Relaxed structures from a DFT study of an adlayer of C2H5 on Al/Co-terminated CoAl(110)

They can include metastable forms and reference structures, such as a clean host or a free molecule. Learned potentials proposed many of the starting structures, and made any amorphous part.

A slab (Al32C12Co32H30), relaxed in rev-vdW-DF2 with the first 32 atoms held:
106
Lattice="9.8332 0 0 -3.2777 9.2708 0 0 0 25" pbc="T T F"
Al 0 0 6
Co 2.458 0 6
Al 4.917 0 6
Co 7.375 0 6
Co -0.819 2.318 6
Al 1.639 2.318 6
Co 4.097 2.318 6
Al 6.555 2.318 6
Al -1.639 4.635 6
Co 0.819 4.635 6
Al 3.278 4.635 6
Co 5.736 4.635 6
Co -2.458 6.953 6
Al 0 6.953 6
Co 2.458 6.953 6
Al 4.917 6.953 6
Co 0.819 1.159 8.007
Al 3.278 1.159 8.007
Co 5.736 1.159 8.007
Al 8.194 1.159 8.007
Al 0 3.477 8.007
Co 2.458 3.477 8.007
Al 4.917 3.477 8.007
Co 7.375 3.477 8.007
Co -0.819 5.794 8.007
Al 1.639 5.794 8.007
Co 4.097 5.794 8.007
Al 6.555 5.794 8.007
Al -1.639 8.112 8.007
Co 0.819 8.112 8.007
Al 3.278 8.112 8.007
Co 5.736 8.112 8.007
Co 7.368 0.007 10.007
Co -0.815 2.312 9.979
Al 1.661 2.307 9.971
Co 4.113 2.323 9.986
Al 6.557 2.321 10.03
Al -1.641 4.64 9.974
Co 0.828 4.627 9.984
Co 5.733 4.654 10.026
Al 0.008 6.94 10.033
Co 2.462 6.948 10.007
Co 7.358 6.951 10.03
Co -0.811 9.249 9.983
Al -3.269 9.262 10.032
Al 3.292 4.632 10.055
Al 4.92 6.962 10.094
Al 1.658 9.253 10.055
Co 0.992 1.145 11.933
Co 7.517 3.474 11.914
Co -0.762 5.654 11.931
Al 3.419 1.065 11.965
Al 8.268 1.143 12.028
Co 2.508 3.333 11.971
Al 0.093 3.395 11.994
Al 1.683 5.719 12.044
Co 5.825 1.234 12.07
Al 4.942 3.464 12.091
Co 4.109 5.768 12.121
Al 6.551 5.812 12.14
Co 0.798 7.98 12.076
Al -1.591 8.073 12.062
Al 3.266 8.117 12.052
Co 5.821 8.194 12.081
C 1.218 2.538 13.613
H 7.883 3.741 13.598
C 7.785 4.897 13.592
H -0.936 5.2 13.645
H 1.331 1.405 13.712
H 2.294 2.886 13.771
C -0.14 8.066 13.949
C 5.305 9.068 13.942
H 8.358 0.896 14.032
C 5.713 2.075 13.991
H 5.555 3.177 14.109
C 3.963 6.093 14.148
H -1.219 7.783 14.067
H 4.328 8.649 14.248
H 6.765 1.988 14.307
H 3.36 6.999 14.338
H -0.149 9.108 14.295
H 4.979 6.385 14.444
H 0.548 6.157 14.788
H 3.77 1.587 14.896
H -0.573 2.567 14.898
C 0.449 2.974 14.879
H 2.388 4.794 14.927
H -2.567 9.255 14.94
H 0.368 4.067 14.963
H 3.995 4.075 15.029
C 7.304 5.176 15.032
C 0.574 7.231 15.017
H 5.033 0.357 15.146
C 4.848 1.436 15.074
C 3.446 5.025 15.105
H 1.633 7.512 15.107
C 6.272 8.817 15.103
H 6.238 4.958 15.173
H 7.474 6.226 15.303
H 6.405 7.742 15.268
H 0.961 2.616 15.789
H 7.866 4.562 15.759
H 0.109 7.377 16.012
H 5.871 9.241 16.043
H 5.069 1.883 16.061
H 3.53 5.369 16.155

A slab (Al32C12Co32H30), relaxed in rev-vdW-DF2 with the first 32 atoms held:
106
Lattice="9.8332 0 0 -3.2777 9.2708 0 0 0 25" pbc="T T F"
Al 0 0 6
Co 2.458 0 6
Al 4.917 0 6
Co 7.375 0 6
Co -0.819 2.318 6
Al 1.639 2.318 6
Co 4.097 2.318 6
Al 6.555 2.318 6
Al -1.639 4.635 6
Co 0.819 4.635 6
Al 3.278 4.635 6
Co 5.736 4.635 6
Co -2.458 6.953 6
Al 0 6.953 6
Co 2.458 6.953 6
Al 4.917 6.953 6
Co 0.819 1.159 8.007
Al 3.278 1.159 8.007
Co 5.736 1.159 8.007
Al 8.194 1.159 8.007
Al 0 3.477 8.007
Co 2.458 3.477 8.007
Al 4.917 3.477 8.007
Co 7.375 3.477 8.007
Co -0.819 5.794 8.007
Al 1.639 5.794 8.007
Co 4.097 5.794 8.007
Al 6.555 5.794 8.007
Al -1.639 8.112 8.007
Co 0.819 8.112 8.007
Al 3.278 8.112 8.007
Co 5.736 8.112 8.007
Co 7.359 0 9.995
Al 9.822 0.009 10.009
Al 1.646 2.331 9.967
Co 4.1 2.302 10.01
Co 9.002 2.332 9.972
Co 5.734 4.631 9.999
Co 0.828 4.652 9.993
Al 8.176 4.656 10.024
Co 2.457 6.938 10.005
Al -0.006 6.963 9.996
Co 7.365 6.97 10.014
Co -0.824 9.269 10.03
Al 6.542 2.329 10.058
Al 3.279 4.637 10.052
Al 4.904 6.959 10.052
Al 1.623 9.265 10.06
Co 0.759 1.317 11.878
Al 8.132 1.23 11.998
Co 2.34 3.456 11.961
Al 4.882 3.489 12.037
Al -0.117 3.587 11.981
Al 6.513 5.809 12.034
Co -0.874 5.933 11.956
Co 0.678 8.083 11.998
Al 3.214 8.127 12.04
Co 5.676 8.227 12
Al 3.26 1.151 12.106
Co 5.701 1.155 12.101
Co 7.362 3.55 12.058
Al 1.647 5.78 12.098
Co 4.082 5.824 12.079
Al -1.785 8.21 12.147
H 0.884 1.765 13.587
C 2.002 2.01 13.611
C 0.388 6.61 13.614
H 1.957 3.147 13.736
H -0.721 6.322 13.698
H 0.348 7.753 13.763
C 8.317 3.109 13.903
H 5.666 8.153 13.858
C 6.771 8.392 13.934
H -0.408 3.228 14.031
C 5.753 1.032 14.146
H 8.206 2.029 14.137
C 4.598 5.71 14.071
H 0.223 0.167 14.254
H 5.679 5.843 14.255
H 4.705 0.88 14.419
H 6.018 2.042 14.485
H 4.161 6.629 14.493
H 4.629 3.574 14.587
H 3.028 8.252 14.693
H 7.646 0.13 14.843
H 3.088 4.366 14.907
C 4.173 4.521 14.927
C 1.011 6.063 14.915
H 7.353 6.487 14.882
C 6.556 0.022 14.962
H 2.702 0.405 14.965
C 2.449 1.475 14.99
H 0.957 4.963 14.952
H 2.066 6.346 15.02
C 7.746 3.884 15.095
H 6.657 3.992 15.055
H -1.649 4.887 15.138
C -2.527 7.557 15.104
H 3.328 2.014 15.361
H -1.513 7.872 15.394
H 1.646 1.604 15.738
H 0.474 6.447 15.801
H 6.339 0.128 16.043
H 7.997 3.377 16.046
H 4.475 4.657 15.984
H 6.661 7.676 15.993

A slab (Al32C14Co32H35), relaxed in rev-vdW-DF2 with the first 32 atoms held:
113
Lattice="9.8332 0 0 -3.2777 9.2708 0 0 0 25" pbc="T T F"
Al 0 0 6
Co 2.458 0 6
Al 4.917 0 6
Co 7.375 0 6
Co -0.819 2.318 6
Al 1.639 2.318 6
Co 4.097 2.318 6
Al 6.555 2.318 6
Al -1.639 4.635 6
Co 0.819 4.635 6
Al 3.278 4.635 6
Co 5.736 4.635 6
Co -2.458 6.953 6
Al 0 6.953 6
Co 2.458 6.953 6
Al 4.917 6.953 6
Co 0.819 1.159 8.007
Al 3.278 1.159 8.007
Co 5.736 1.159 8.007
Al 8.194 1.159 8.007
Al 0 3.477 8.007
Co 2.458 3.477 8.007
Al 4.917 3.477 8.007
Co 7.375 3.477 8.007
Co -0.819 5.794 8.007
Al 1.639 5.794 8.007
Co 4.097 5.794 8.007
Al 6.555 5.794 8.007
Al -1.639 8.112 8.007
Co 0.819 8.112 8.007
Al 3.278 8.112 8.007
Co 5.736 8.112 8.007
Al 1.645 2.317 9.962
Co 4.117 2.318 9.969
Al 6.578 2.343 10.001
Co 9.008 2.321 9.99
Co 0.8 4.639 9.988
Al 3.27 4.629 10.013
Al 8.17 4.618 10.007
Co 5.744 4.65 10.002
Co 2.467 6.947 10.035
Co 7.375 6.944 10.023
Co -0.801 9.244 10.014
Al 1.654 9.249 10.043
Al -3.272 9.253 10.04
Co 4.099 9.269 10.005
Al 4.929 6.949 10.088
Al 0.014 6.956 10.06
Al 3.378 1.127 11.931
Co 0.918 1.208 11.926
Co 5.854 1.224 11.949
Co 2.459 3.374 11.941
Al 8.286 1.112 12.015
Al 0.017 3.434 11.99
Al 4.88 3.497 11.969
Co -0.821 5.681 11.956
Al 1.622 5.744 12.015
Al -1.611 8.112 12.035
Al 3.3 8.087 12.018
Co 4.041 5.659 12.071
Al 6.556 5.796 12.101
Co 5.801 8.136 12.128
Co 7.32 3.374 12.199
Co 0.852 8.12 12.327
H 5.587 1.408 13.574
C 1.193 2.654 13.584
H -0.767 5.408 13.598
H 1.246 1.518 13.693
C 6.2 2.409 13.703
H 2.293 2.94 13.688
C 7.954 5.011 13.677
H 8.183 3.95 13.916
H 3.226 7.763 13.909
H -1.578 8.569 13.875
H 5.379 3.08 14.022
C 2.131 7.946 14.014
C -0.465 8.454 13.977
C 4.327 5.214 14.082
C 5.463 8.428 14.181
H 5.406 5.196 14.261
H 4.02 6.231 14.346
H 4.514 8.971 14.288
H 2.121 8.96 14.43
H 3.481 1.248 14.459
H 5.228 7.398 14.477
H -0.396 7.487 14.487
H 1.519 5.959 14.728
H 7.798 1.483 14.917
C 0.548 3.149 14.891
H 0.489 4.246 14.935
H 7.044 6.617 14.896
C 3.157 0.319 14.961
C 6.916 2.12 15.038
H -0.468 2.763 15.016
H 3.889 3.226 15.01
C 7.501 5.631 15.014
H 0.157 0.743 15.073
C 3.703 4.302 15.144
C 1.779 6.949 15.128
H 2.622 4.425 15.219
C 6.353 9.003 15.286
H 7.231 3.047 15.534
H 6.776 4.994 15.541
H -2.601 8.386 15.511
H 3.968 0.037 15.645
H 2.297 0.585 15.595
H 6.232 1.606 15.74
H -1.464 5.744 15.691
H 0.933 7.284 15.742
H 1.131 2.817 15.769
H 2.628 6.814 15.818
H 4.122 4.564 16.135
H 5.776 9.065 16.229

A slab (Al32C14Co32H35), relaxed in rev-vdW-DF2 with the first 32 atoms held:
113
Lattice="9.8332 0 0 -3.2777 9.2708 0 0 0 25" pbc="T T F"
Al 0 0 6
Co 2.458 0 6
Al 4.917 0 6
Co 7.375 0 6
Co -0.819 2.318 6
Al 1.639 2.318 6
Co 4.097 2.318 6
Al 6.555 2.318 6
Al -1.639 4.635 6
Co 0.819 4.635 6
Al 3.278 4.635 6
Co 5.736 4.635 6
Co -2.458 6.953 6
Al 0 6.953 6
Co 2.458 6.953 6
Al 4.917 6.953 6
Co 0.819 1.159 8.007
Al 3.278 1.159 8.007
Co 5.736 1.159 8.007
Al 8.194 1.159 8.007
Al 0 3.477 8.007
Co 2.458 3.477 8.007
Al 4.917 3.477 8.007
Co 7.375 3.477 8.007
Co -0.819 5.794 8.007
Al 1.639 5.794 8.007
Co 4.097 5.794 8.007
Al 6.555 5.794 8.007
Al -1.639 8.112 8.007
Co 0.819 8.112 8.007
Al 3.278 8.112 8.007
Co 5.736 8.112 8.007
Al 0.023 0.022 9.999
Co 7.378 0.006 10.038
Al 1.637 2.285 9.983
Co 4.118 2.303 10.014
Co 9.006 2.323 9.965
Co 0.834 4.62 9.982
Al 3.289 4.628 10.034
Co 5.731 4.638 10.031
Al 8.184 4.642 9.966
Al 0.019 6.936 10.012
Co 2.475 6.963 10.026
Al 4.928 6.954 10.048
Co 7.366 6.952 10.015
Co -0.812 9.257 9.987
Al 6.542 2.314 10.055
Al 1.669 9.249 10.084
Al 3.342 1.074 11.94
Co 7.511 3.493 11.93
Co -0.745 5.651 11.913
Al 8.209 1.221 11.963
Co 2.457 3.331 11.954
Al 0.07 3.393 11.96
Al 1.689 5.736 12.026
Al -1.554 8.033 12
Co 5.894 8.186 11.974
Al 4.917 3.445 12.066
Co 4.121 5.787 12.056
Al 6.548 5.808 12.131
Co 0.767 7.976 12.066
Al 3.351 8.112 12.084
Co 0.842 1.087 12.159
Co 5.792 1.17 12.331
H 7.903 3.834 13.632
C 7.744 4.978 13.622
H -0.983 5.333 13.591
H 5.637 8.463 13.6
C 9.514 0.206 13.69
C 1.378 2.616 13.656
H 2.361 3.252 13.655
H 8.669 0.903 13.927
C -0.237 8.141 13.919
H 1.758 1.66 14.035
H 5.305 3.598 14.007
H 2.693 7.876 14.008
H -1.348 7.995 13.96
C 2.806 8.983 14.024
C 5.432 2.488 14.056
C 4.286 5.923 14.091
H -0.171 9.205 14.214
H 1.769 9.267 14.18
H 4.486 6.976 14.335
H 6.476 2.426 14.39
H 5.217 5.431 14.396
H 0.363 4.294 14.653
H 2.194 5.765 14.744
C 0.531 3.219 14.794
H 3.438 2.131 14.93
H -0.454 2.736 14.884
C 3.195 5.416 15.031
H 0.164 6.249 14.965
C 0.325 0.017 15.102
H 3.152 4.32 15.054
C 7.403 5.252 15.107
C 0.219 7.329 15.139
H 1.356 0.379 15.19
C 4.497 2.095 15.21
H 7.119 6.298 15.289
C 3.607 9.254 15.304
H 7.24 1.019 15.418
H 6.57 4.622 15.446
H 1.249 7.563 15.429
H 6.891 8.228 15.391
H 4.476 8.593 15.396
H 4.693 1.096 15.613
H 1.048 3.098 15.762
H -1.574 5.021 15.764
H 9.57 0.548 15.864
H -0.421 7.556 16.014
H 4.627 2.799 16.052
H 3.371 5.752 16.073
H 2.974 9.043 16.185

A slab (Al32C14Co32H35), relaxed in rev-vdW-DF2 with the first 32 atoms held:
113
Lattice="9.8332 0 0 -3.2777 9.2708 0 0 0 25" pbc="T T F"
Al 0 0 6
Co 2.458 0 6
Al 4.917 0 6
Co 7.375 0 6
Co -0.819 2.318 6
Al 1.639 2.318 6
Co 4.097 2.318 6
Al 6.555 2.318 6
Al -1.639 4.635 6
Co 0.819 4.635 6
Al 3.278 4.635 6
Co 5.736 4.635 6
Co -2.458 6.953 6
Al 0 6.953 6
Co 2.458 6.953 6
Al 4.917 6.953 6
Co 0.819 1.159 8.007
Al 3.278 1.159 8.007
Co 5.736 1.159 8.007
Al 8.194 1.159 8.007
Al 0 3.477 8.007
Co 2.458 3.477 8.007
Al 4.917 3.477 8.007
Co 7.375 3.477 8.007
Co -0.819 5.794 8.007
Al 1.639 5.794 8.007
Co 4.097 5.794 8.007
Al 6.555 5.794 8.007
Al -1.639 8.112 8.007
Co 0.819 8.112 8.007
Al 3.278 8.112 8.007
Co 5.736 8.112 8.007
Co -0.82 2.317 9.973
Al 1.651 2.315 9.965
Co 4.115 2.314 9.981
Al 6.566 2.318 10.017
Co 0.815 4.643 9.972
Al 3.281 4.616 10.018
Co 5.743 4.642 10.017
Al 8.186 4.644 9.971
Co 2.465 6.94 10.035
Co 7.367 6.958 10.023
Co -0.803 9.246 10.014
Co 4.092 9.264 10.007
Al 6.555 9.262 10.04
Al 4.924 6.943 10.088
Al 0.013 6.963 10.062
Al 1.658 9.253 10.074
Co 0.924 1.199 11.931
Co 7.478 3.492 11.924
Co -0.794 5.691 11.93
Al 3.381 1.111 11.951
Al 8.249 1.159 12.024
Al 0.053 3.442 11.966
Co 2.474 3.365 11.95
Al 4.941 3.448 12.048
Al 1.619 5.732 12.022
Al 3.277 8.089 12.015
Co 5.847 1.249 12.056
Co 4.037 5.629 12.062
Al 6.547 5.827 12.118
Al -1.625 8.121 12.059
Co 5.782 8.156 12.106
Co 0.812 8.068 12.337
C 1.19 2.624 13.572
C 7.782 4.963 13.606
H -0.918 5.26 13.571
H 1.199 1.481 13.678
H 2.286 2.884 13.727
H 7.889 3.82 13.653
H 3.229 7.89 13.924
C 5.59 2.03 13.96
H 5.469 3.134 14.028
C 2.118 7.962 13.989
H -1.678 8.175 13.961
C -0.556 8.191 14.03
C 4.291 5.196 14.066
H 3.907 6.218 14.174
C 5.437 8.445 14.152
H 4.548 9.084 14.203
H 4.606 1.667 14.29
H 5.354 5.268 14.304
H 2.002 8.983 14.347
H -0.367 7.193 14.436
H 5.101 7.44 14.444
H 2.646 0.988 14.798
C 0.468 3.131 14.833
H 1.506 5.984 14.758
H 7.598 2.065 14.872
H -0.56 2.755 14.891
H 0.418 4.229 14.868
H 0.299 0.601 15.078
C 6.572 1.758 15.112
C 7.446 5.337 15.073
C 1.82 6.972 15.127
C -0.328 9.253 15.117
H 3.907 3.298 15.165
H 2.549 4.418 15.151
C 3.638 4.361 15.169
H 7.001 6.335 15.17
C 6.319 8.943 15.296
H 6.613 0.696 15.392
H 3.988 0.054 15.453
H 6.744 4.614 15.513
H -2.77 8.204 15.618
H 0.988 2.796 15.749
H -1.48 5.315 15.703
H 2.71 6.82 15.758
H 1.03 7.333 15.795
H 6.262 2.311 16.02
H -0.923 9.016 16.014
H 3.96 4.758 16.153
H 5.688 9.146 16.183

A slab (Al32C16Co32H40), relaxed in rev-vdW-DF2 with the first 32 atoms held:
120
Lattice="9.8332 0 0 -3.2777 9.2708 0 0 0 25" pbc="T T F"
Al 0 0 6
Co 2.458 0 6
Al 4.917 0 6
Co 7.375 0 6
Co -0.819 2.318 6
Al 1.639 2.318 6
Co 4.097 2.318 6
Al 6.555 2.318 6
Al -1.639 4.635 6
Co 0.819 4.635 6
Al 3.278 4.635 6
Co 5.736 4.635 6
Co -2.458 6.953 6
Al 0 6.953 6
Co 2.458 6.953 6
Al 4.917 6.953 6
Co 0.819 1.159 8.007
Al 3.278 1.159 8.007
Co 5.736 1.159 8.007
Al 8.194 1.159 8.007
Al 0 3.477 8.007
Co 2.458 3.477 8.007
Al 4.917 3.477 8.007
Co 7.375 3.477 8.007
Co -0.819 5.794 8.007
Al 1.639 5.794 8.007
Co 4.097 5.794 8.007
Al 6.555 5.794 8.007
Al -1.639 8.112 8.007
Co 0.819 8.112 8.007
Al 3.278 8.112 8.007
Co 5.736 8.112 8.007
Al 0.012 0.009 10.027
Al 4.923 0.002 10.002
Co 7.365 0.011 10.015
Co -0.805 2.288 10.01
Al 1.645 2.32 10.002
Co 4.087 2.329 10.015
Al 6.568 2.327 10.027
Al -1.632 4.637 10.002
Co 0.809 4.646 10.015
Al 3.29 4.644 10.027
Co 5.75 4.606 10.011
Co 2.473 6.924 10.01
Al 0.012 6.962 10.027
Al 4.923 6.955 10.002
Co 7.365 6.964 10.015
Co -0.805 9.242 10.011
Co 5.752 1.189 11.942
Co 2.475 3.507 11.942
Co -0.803 5.825 11.942
Co 5.752 8.143 11.942
Co 0.894 1.235 11.989
Al 3.241 1.154 12.004
Al -0.037 3.472 12.003
Co 7.449 3.552 11.989
Al 6.518 5.79 12.004
Co 4.171 5.869 11.989
Al 3.24 8.107 12.004
Co 0.893 8.187 11.989
Al 8.2 1.134 12.084
Al 4.922 3.451 12.083
Al 1.644 5.769 12.084
Al -1.634 8.087 12.084
H 5.804 1.383 13.753
H 2.524 3.701 13.752
H -0.751 6.016 13.751
H 5.805 8.337 13.753
H 1.011 0.336 13.943
C 1.879 1.019 13.886
C 5.091 2.267 13.852
H 7.568 2.65 13.945
C 8.434 3.336 13.886
C 1.814 4.586 13.853
H 4.29 4.972 13.94
C 5.16 5.653 13.885
C -1.462 6.901 13.851
H 1.012 7.288 13.941
C 1.88 7.972 13.886
C 5.092 9.22 13.853
H 2.718 0.3 13.984
H 4.104 1.809 13.99
H -0.558 2.62 13.983
H 0.826 4.13 13.991
H 5.997 4.933 13.983
H 7.384 6.445 13.99
H 2.72 7.253 13.984
H 4.106 8.763 13.991
C 8.661 0.549 15.241
C 1.907 1.85 15.17
C 5.38 2.866 15.24
C -1.372 4.166 15.171
C 2.106 5.184 15.241
C 5.188 6.483 15.17
C -1.171 7.5 15.24
C 1.907 8.802 15.17
H 6.103 0.117 15.288
H 4.349 0.235 15.261
H -0.227 1.085 15.32
H 2.826 2.435 15.287
H 1.071 2.554 15.261
H 6.328 3.397 15.321
H -0.453 4.751 15.289
H 7.625 4.87 15.263
H 3.053 5.717 15.32
H 6.107 7.068 15.288
H 4.352 7.188 15.261
H -0.225 8.034 15.319
H 7.869 1.258 15.523
H 4.591 3.579 15.519
H 1.316 5.895 15.523
H -1.962 8.212 15.52
H 1.858 1.174 16.045
H 5.382 2.078 16.014
H 8.412 3.489 16.045
H 2.111 4.395 16.015
H 5.138 5.807 16.044
H -1.166 6.712 16.014
H 1.859 8.125 16.044
H 5.391 9.031 16.015

A slab (Al32C16Co32H40), relaxed in rev-vdW-DF2 with the first 32 atoms held:
120
Lattice="9.8332 0 0 -3.2777 9.2708 0 0 0 25" pbc="T T F"
Al 0 0 6
Co 2.458 0 6
Al 4.917 0 6
Co 7.375 0 6
Co -0.819 2.318 6
Al 1.639 2.318 6
Co 4.097 2.318 6
Al 6.555 2.318 6
Al -1.639 4.635 6
Co 0.819 4.635 6
Al 3.278 4.635 6
Co 5.736 4.635 6
Co -2.458 6.953 6
Al 0 6.953 6
Co 2.458 6.953 6
Al 4.917 6.953 6
Co 0.819 1.159 8.007
Al 3.278 1.159 8.007
Co 5.736 1.159 8.007
Al 8.194 1.159 8.007
Al 0 3.477 8.007
Co 2.458 3.477 8.007
Al 4.917 3.477 8.007
Co 7.375 3.477 8.007
Co -0.819 5.794 8.007
Al 1.639 5.794 8.007
Co 4.097 5.794 8.007
Al 6.555 5.794 8.007
Al -1.639 8.112 8.007
Co 0.819 8.112 8.007
Al 3.278 8.112 8.007
Co 5.736 8.112 8.007
Al 4.921 0.023 9.958
Co 7.397 0.024 9.992
Al 1.606 2.32 9.98
Co 8.969 2.296 9.983
Co 4.091 2.357 9.99
Co 0.835 4.647 10.029
Co 5.706 4.628 10.029
Al 8.178 4.64 10.007
Co 2.475 6.94 10.029
Co -2.434 6.968 10.024
Al 0.011 6.968 9.998
Al 4.93 6.952 10.011
Co -0.846 9.245 9.981
Al 6.548 9.261 10.024
Al 6.544 2.307 10.072
Al 3.268 4.642 10.111
Co 0.67 1.226 11.934
Al 3.199 1.159 11.89
Al -0.173 3.502 11.949
Co -0.838 5.926 11.916
Al 3.264 8.201 11.943
Co 0.742 8.263 11.893
Co 5.58 1.092 11.992
Co 7.323 3.517 12.04
Al 6.625 5.796 12.003
Co 5.641 8.193 11.963
Co 2.189 3.232 12.123
Al 4.833 3.465 12.089
Al 1.635 5.859 12.054
Co 4.283 6.055 12.181
Al -1.698 8.155 12.583
Al 8.073 1.265 12.757
H 0.99 0.969 13.506
C 1.667 1.957 13.625
H 2.496 4.095 13.567
C 3.627 4.229 13.618
H 5.819 7.995 13.627
H 1.048 8.252 13.556
C 1.976 8.975 13.552
H 3.582 5.366 13.688
H -0.46 5.907 13.691
C 5.464 6.874 13.696
C 0.628 5.574 13.814
H 2.775 8.243 13.851
H 2.613 1.472 13.952
C 6.937 3.855 14.026
H 0.527 4.492 13.955
H 6.449 6.42 13.973
H 5.989 4.404 14.054
H 6.683 2.847 14.374
H -0.534 7.514 14.71
C -1.372 8.211 14.656
H 4.259 9.164 14.736
H 9.197 0.365 14.78
C 5.047 0.51 14.845
C 8.179 0.783 14.768
H 5.614 1.443 14.837
H -0.016 2.648 14.79
H -0.88 9.188 14.752
C 1.052 2.466 14.937
H -1.859 5.575 14.902
H 3.991 0.756 14.986
H 3.638 6.991 14.968
H 3.653 2.666 15.143
C 3.925 3.72 15.052
C 7.788 4.514 15.104
C 4.72 6.83 15.054
C 1.093 6.098 15.182
H 1.331 7.168 15.206
H 1.516 3.379 15.322
H 4.977 3.79 15.343
H -1.071 4.043 15.254
H 2.006 5.567 15.483
H 4.872 5.851 15.522
H 1.146 1.699 15.725
H 2.082 9.207 15.737
H 3.346 4.266 15.813
H 5.112 7.578 15.752
H 0.34 5.915 15.969
H 7.194 7.042 16.05
C -2.157 8.023 15.964
C 7.939 1.434 16.14
H 7.259 4.459 16.077
H -2.934 8.783 16.12
H 6.971 1.944 16.233
H 8.707 2.171 16.408
H -1.467 8.101 16.826
H 7.96 0.663 16.934

A slab (Al32C16Co32H40), relaxed in rev-vdW-DF2 with the first 32 atoms held:
120
Lattice="9.8332 0 0 -3.2777 9.2708 0 0 0 25" pbc="T T F"
Al 0 0 6
Co 2.458 0 6
Al 4.917 0 6
Co 7.375 0 6
Co -0.819 2.318 6
Al 1.639 2.318 6
Co 4.097 2.318 6
Al 6.555 2.318 6
Al -1.639 4.635 6
Co 0.819 4.635 6
Al 3.278 4.635 6
Co 5.736 4.635 6
Co -2.458 6.953 6
Al 0 6.953 6
Co 2.458 6.953 6
Al 4.917 6.953 6
Co 0.819 1.159 8.007
Al 3.278 1.159 8.007
Co 5.736 1.159 8.007
Al 8.194 1.159 8.007
Al 0 3.477 8.007
Co 2.458 3.477 8.007
Al 4.917 3.477 8.007
Co 7.375 3.477 8.007
Co -0.819 5.794 8.007
Al 1.639 5.794 8.007
Co 4.097 5.794 8.007
Al 6.555 5.794 8.007
Al -1.639 8.112 8.007
Co 0.819 8.112 8.007
Al 3.278 8.112 8.007
Co 5.736 8.112 8.007
Al 4.919 0.015 10.029
Co 7.335 0.01 10.013
Al 9.828 0.008 10.012
Co -0.803 2.312 10
Al 1.641 2.332 10.029
Co 4.058 2.328 10.012
Al 6.55 2.326 10.012
Co 0.78 4.646 10.013
Al 3.273 4.644 10.012
Co 5.752 4.63 10
Al -1.637 4.65 10.029
Co 2.475 6.947 10
Al -0.005 6.961 10.012
Al 4.919 6.968 10.029
Co 7.335 6.963 10.013
Co -0.803 9.265 10
Al 3.251 1.141 12.05
Co 0.858 1.176 11.979
Al 8.207 1.156 11.974
Co 5.752 1.267 12.024
Al -0.027 3.458 12.049
Al 4.929 3.474 11.974
Co 7.413 3.494 11.978
Co 2.475 3.585 12.023
Al 1.651 5.791 11.974
Co 4.135 5.811 11.979
Al 6.529 5.777 12.05
Co -0.803 5.902 12.024
Al -1.626 8.109 11.974
Co 0.857 8.129 11.978
Al 3.251 8.094 12.049
Co 5.753 8.22 12.023
H 0.888 1.336 13.777
C 2.024 1.423 13.829
C -1.254 3.742 13.827
H 7.443 3.656 13.773
H 4.166 5.972 13.777
C 5.302 6.058 13.829
H 0.888 8.291 13.774
C 2.024 8.376 13.828
H 8.099 0.956 13.937
C 5.185 2.216 13.876
H 4.826 3.275 13.938
C 1.907 4.534 13.875
H 1.545 5.592 13.937
C -1.37 6.851 13.876
H -1.727 7.911 13.938
C 5.185 9.169 13.875
H 5.438 0.165 14.014
H 4.226 1.716 14.03
H 2.158 2.482 14.017
H 0.949 4.031 14.029
H -1.118 4.801 14.014
H 7.503 6.352 14.03
H 5.437 7.117 14.017
H 4.227 8.665 14.029
C 2.467 0.715 15.127
C -0.815 3.037 15.127
C 5.745 5.351 15.127
C 2.463 7.671 15.128
H 3.553 0.573 15.211
C 5.962 2.027 15.192
H 0.272 2.908 15.221
C 2.683 4.347 15.192
H 6.83 5.21 15.212
C -0.593 6.662 15.193
H 3.55 7.542 15.221
C 5.961 8.983 15.192
H 6.507 1.078 15.255
H 8.579 2.05 15.265
H 3.229 3.398 15.256
H 5.295 4.37 15.271
H -0.047 5.713 15.255
H 2.023 6.686 15.267
H 6.507 8.034 15.256
H -1.261 9.006 15.273
H 0.122 0.513 15.377
H 6.678 2.828 15.378
H 3.4 5.148 15.377
H 0.122 7.463 15.379
H 2.167 1.329 15.998
H 5.253 2.04 16.043
H -1.132 3.643 15.996
H 1.975 4.361 16.043
H 5.442 5.963 15.998
H -1.302 6.673 16.043
H 2.147 8.278 15.997
H 5.252 8.997 16.043
